Relaxed structures: C2/m As2Te3(100) on Fd-3m Ge(111)

2 cells of As2Te3(100) on 6 of Ge(111), with [010] along [10-1]; the film is strained by +3.7% and −0.5% in the plane and −0.4% along its normal. The learned potential PET-MAD placed the film on the substrate, for up to three pairs of terminations. DFT then relaxed up to 6 Å on each side of the interface, with the rest of the substrate held and the rest of the film rigid, and the same atoms of each slab alone.

The interface (32 As, 84 Ge, 6 H and 48 Te atoms), relaxed in r2SCAN+rVV10:
170
Lattice="4.0008 0 0 0 20.7888 0 0 0 67.2" pbc="T T F"
H 2.011 1.156 7.579
H 0.011 4.621 7.579
H 2.011 8.085 7.579
H 0.011 11.55 7.579
H 2.011 15.015 7.579
H 0.011 18.48 7.579
Ge 2.009 1.157 9.12
Ge 0.009 4.622 9.12
Ge 2.009 8.086 9.12
Ge 0.009 11.551 9.12
Ge 2.009 15.016 9.12
Ge 0.009 18.481 9.12
Ge 0.008 2.312 9.899
Ge 2.008 5.776 9.899
Ge 0.008 9.241 9.899
Ge 2.008 12.706 9.899
Ge 0.008 16.171 9.899
Ge 2.008 19.636 9.899
Ge 0.007 2.311 12.344
Ge 2.008 5.775 12.344
Ge 0.007 9.24 12.344
Ge 2.008 12.705 12.344
Ge 0.007 16.17 12.344
Ge 2.008 19.635 12.344
Ge 0.007 0.001 13.166
Ge 2.007 3.465 13.166
Ge 0.007 6.93 13.166
Ge 2.007 10.395 13.166
Ge 0.007 13.86 13.166
Ge 2.007 17.325 13.166
Ge 0 0 15.616
Ge 2 3.465 15.616
Ge 0 6.93 15.616
Ge 2 10.394 15.616
Ge 0 13.859 15.616
Ge 2 17.324 15.616
Ge 2 1.155 16.432
Ge 0 4.62 16.432
Ge 2 8.085 16.432
Ge 0 11.549 16.432
Ge 2 15.014 16.432
Ge 0 18.479 16.432
Ge 2 1.155 18.882
Ge 0 4.62 18.882
Ge 2 8.085 18.882
Ge 0 11.549 18.882
Ge 2 15.014 18.882
Ge 0 18.479 18.882
Ge 0 2.31 19.699
Ge 2 5.775 19.699
Ge 0 9.239 19.699
Ge 2 12.704 19.699
Ge 0 16.169 19.699
Ge 2 19.634 19.699
Ge 0 2.31 22.149
Ge 2 5.775 22.149
Ge 0 9.239 22.149
Ge 2 12.704 22.149
Ge 0 16.169 22.149
Ge 2 19.634 22.149
Ge 0 0 22.965
Ge 2 3.465 22.965
Ge 0 6.93 22.965
Ge 2 10.394 22.965
Ge 0 13.859 22.965
Ge 2 17.324 22.965
Ge 1.996 3.45 25.395
Ge 4 6.99 25.435
Ge 3.991 13.831 25.382
Ge 1.994 17.412 25.414
Ge 3.997 0.033 25.465
Ge 1.993 10.388 25.458
Ge 1.99 15.063 26.023
Ge 3.995 4.651 26.088
Ge 1.997 1.183 26.338
Ge 3.991 11.547 26.308
Ge 3.994 18.528 26.327
Ge 1.999 8.095 26.369
Ge 1.985 15.101 28.403
Ge 3.995 4.547 28.489
Ge 3.989 11.444 28.815
Ge 3.988 18.6 28.844
Ge 1.994 1.12 28.852
Ge 2 8.207 28.909
Ge 1.994 5.738 29.274
Ge 1.986 12.828 29.256
Ge 3.984 16.175 29.3
Ge 3.996 2.357 29.598
Ge 1.988 19.65 29.867
Ge 4 9.229 30.012
Te 1.988 4.324 31.571
As 3.961 15.611 31.712
Te 1.951 13.748 31.767
Te 3.986 20.741 32.628
As 0.004 5.715 32.901
Te 3.914 10.95 33.084
As 1.979 1.446 33.774
Te 1.991 17.716 34.242
Te 1.986 7.739 34.282
As 2.191 12.481 34.569
Te 3.977 4.307 35.067
Te 3.941 14.538 35.141
As 0.04 19.39 35.396
As 0.019 9.402 35.641
Te 1.949 0.552 36.219
As 1.947 6.13 36.394
As 2.218 16.311 36.478
Te 2.033 11.054 36.799
Te 3.962 7.617 37.75
Te 3.962 18.011 37.75
Te 3.96 3.187 38.702
Te 3.96 13.581 38.702
As 1.961 4.536 39.928
As 1.961 14.93 39.928
Te 1.96 10.107 40.107
Te 1.96 20.501 40.107
As 3.963 1.406 41.213
As 3.963 11.8 41.213
Te 3.954 6.86 41.469
Te 3.954 17.254 41.469
Te 1.961 3.321 42.262
Te 1.961 13.716 42.262
As 1.956 8.781 42.512
As 1.956 19.175 42.512
Te 3.955 0.08 43.614
Te 3.955 10.475 43.614
As 3.962 5.652 43.8
As 3.962 16.047 43.8
Te 1.961 7.003 45.026
Te 1.961 17.397 45.026
Te 1.959 2.573 45.978
Te 1.959 12.967 45.978
As 3.961 3.922 47.204
As 3.961 14.316 47.204
Te 3.961 9.493 47.383
Te 3.961 19.887 47.383
As 1.962 0.792 48.488
As 1.962 11.186 48.488
Te 1.954 6.246 48.744
Te 1.954 16.64 48.744
Te 3.962 2.707 49.538
Te 3.962 13.102 49.538
As 3.956 8.167 49.787
As 3.956 18.561 49.787
Te 1.955 9.861 50.89
Te 1.955 20.255 50.89
As 1.962 5.038 51.076
As 1.962 15.433 51.076
Te 3.962 6.389 52.302
Te 3.962 16.784 52.302
Te 3.96 1.959 53.253
Te 3.96 12.354 53.253
As 1.961 3.308 54.48
As 1.961 13.702 54.48
Te 1.948 8.92 54.61
Te 1.948 19.314 54.61
As 3.952 0.211 55.754
As 3.952 10.605 55.754
Te 3.956 5.711 56.038
Te 3.956 16.105 56.038
Te 1.953 2.075 56.802
Te 1.953 12.47 56.802
As 1.953 7.64 57.021
As 1.953 18.035 57.021
Te 3.957 9.313 58.161
Te 3.957 19.707 58.161
As 3.963 4.612 58.413
As 3.963 15.006 58.413
Te 1.96 5.991 59.606
Te 1.96 16.386 59.606

The strained slab of C2/m As2Te3(100) alone (32 As and 48 Te atoms), relaxed in r2SCAN+rVV10:
80
Lattice="4.0008 0 0 0 20.7888 0 0 0 43.2" pbc="T T F"
Te 1.952 3.577 7.549
Te 1.952 13.971 7.549
As 3.952 4.98 8.722
As 3.952 15.375 8.721
Te 3.953 0.319 8.956
Te 3.953 10.713 8.956
As 1.952 1.957 10.093
As 1.952 12.352 10.092
Te 1.954 7.52 10.28
Te 1.954 17.914 10.282
Te 3.953 3.881 11.09
Te 3.953 14.276 11.089
As 3.953 9.361 11.349
As 3.953 19.756 11.35
Te 1.953 0.632 12.479
Te 1.953 11.027 12.478
As 1.957 6.268 12.588
As 1.957 16.662 12.589
Te 3.958 7.632 13.845
Te 3.958 18.026 13.845
Te 3.956 3.202 14.797
Te 3.956 13.596 14.797
As 1.957 4.551 16.023
As 1.957 14.945 16.023
Te 1.956 10.122 16.202
Te 1.956 20.516 16.202
As 3.959 1.421 17.308
As 3.959 11.815 17.308
Te 3.95 6.875 17.564
Te 3.95 17.269 17.564
Te 1.957 3.336 18.358
Te 1.957 13.731 18.358
As 1.952 8.796 18.607
As 1.952 19.19 18.607
Te 3.951 0.095 19.709
Te 3.951 10.49 19.709
As 3.958 5.667 19.895
As 3.958 16.062 19.895
Te 1.957 7.018 21.121
Te 1.957 17.412 21.121
Te 1.955 2.588 22.073
Te 1.955 12.982 22.073
As 3.957 3.937 23.299
As 3.957 14.331 23.299
Te 3.957 9.508 23.478
Te 3.957 19.902 23.478
As 1.958 0.807 24.583
As 1.958 11.201 24.583
Te 1.95 6.261 24.84
Te 1.95 16.655 24.84
Te 3.958 2.722 25.633
Te 3.958 13.117 25.633
As 3.952 8.182 25.882
As 3.952 18.576 25.882
Te 1.951 9.876 26.985
Te 1.951 20.27 26.985
As 1.958 5.053 27.171
As 1.958 15.448 27.171
Te 3.958 6.404 28.397
Te 3.958 16.799 28.397
Te 3.956 1.974 29.348
Te 3.956 12.369 29.348
As 1.957 3.323 30.575
As 1.957 13.717 30.575
Te 1.944 8.935 30.705
Te 1.944 19.329 30.705
As 3.948 0.226 31.849
As 3.948 10.62 31.849
Te 3.952 5.726 32.133
Te 3.952 16.12 32.133
Te 1.949 2.09 32.897
Te 1.949 12.485 32.897
As 1.949 7.655 33.117
As 1.949 18.05 33.117
Te 3.953 9.328 34.256
Te 3.953 19.723 34.256
As 3.96 4.627 34.509
As 3.96 15.021 34.509
Te 1.956 6.006 35.701
Te 1.956 16.401 35.701
